Relaxed structures from a DFT study of gaseous MoCpF; name: (cyclopentadienyl)fluoromolybdenum

They can include metastable forms and fragments. An ion may have rearranged or come apart. Learned potentials proposed many of the starting structures.

The neutral form of MoCpF (5 C, 1 F, 5 H and 1 Mo atoms, triplet), relaxed in ωB97X-D3(BJ):
12
pbc="F F F"
Mo -1.181 -0.535 -0.549
C 0.049 -0.324 1.226
C 0.823 -0.951 0.181
C 0.986 0.013 -0.866
C 0.337 1.205 -0.476
C -0.245 1.012 0.796
H -0.195 -0.751 2.187
H 1.262 -1.936 0.212
H 1.499 -0.146 -1.803
H 0.231 2.09 -1.087
H -0.825 1.742 1.341
F -2.742 -1.418 -1.161

The cation of MoCpF (5 C, 1 F, 5 H and 1 Mo atoms, charge +1, quartet), relaxed in ωB97X-D3(BJ):
12
pbc="F F F"
Mo -1.218 -0.523 -0.591
C 0.74 -0.94 0.503
C 1.051 -0.283 -0.718
C 0.475 1.014 -0.677
C -0.192 1.16 0.568
C -0.028 -0.048 1.297
H 1.016 -1.951 0.769
H 1.605 -0.707 -1.544
H 0.512 1.751 -1.468
H -0.751 2.027 0.891
H -0.44 -0.261 2.275
F -2.77 -1.239 -1.304

The anion of MoCpF (5 C, 1 F, 5 H and 1 Mo atoms, charge -1, doublet), relaxed in ωB97X-D3(BJ):
12
pbc="F F F"
Mo -1.197 -0.538 -0.555
C 0.046 -0.329 1.224
C 0.817 -0.955 0.172
C 0.987 0.018 -0.867
C 0.345 1.209 -0.469
C -0.237 1.013 0.802
H -0.176 -0.747 2.195
H 1.279 -1.931 0.208
H 1.506 -0.131 -1.803
H 0.239 2.097 -1.076
H -0.805 1.749 1.351
F -2.804 -1.454 -1.182
